Relaxed structures from a DFT study of a free-standing 0.48 nm diameter [001] nanowire of Ni2Si (Pnma); 12 atoms per repeat

They can include metastable forms, forms that only their symmetry keeps from distorting, and reference structures, such as a clean host or a free molecule. Many lattices were held, and may come from another functional.

A wire (8 Ni and 4 Si atoms), relaxed in PBEsol:
12
Lattice="7.0085 0 0 0 14.8 0 0 -7.4 12.8172" pbc="T F F"
Ni 3.033 3.7 4.993
Ni 5.467 3.7 5.018
Si 0.759 3.7 5.446
Si 4.246 2.139 6.125
Si 4.246 5.261 6.125
Ni 1.979 2.051 6.517
Ni 6.524 2.114 6.528
Ni 1.979 5.349 6.517
Ni 6.524 5.286 6.529
Ni 5.096 3.7 7.603
Si 2.901 3.7 7.715
Ni 0.676 3.7 7.787

A wire (8 Ni and 4 Si atoms), relaxed in r2SCAN:
12
Lattice="7.0085 0 0 0 14.8 0 0 -7.4 12.8172" pbc="T F F"
Ni 3.036 3.701 5.001
Ni 5.46 3.701 5.015
Si 0.755 3.7 5.432
Si 4.247 2.129 6.129
Si 4.247 5.272 6.13
Ni 1.971 2.055 6.515
Ni 6.53 2.12 6.524
Ni 1.971 5.345 6.517
Ni 6.531 5.279 6.525
Ni 5.096 3.7 7.609
Si 2.912 3.699 7.693
Ni 0.675 3.699 7.812
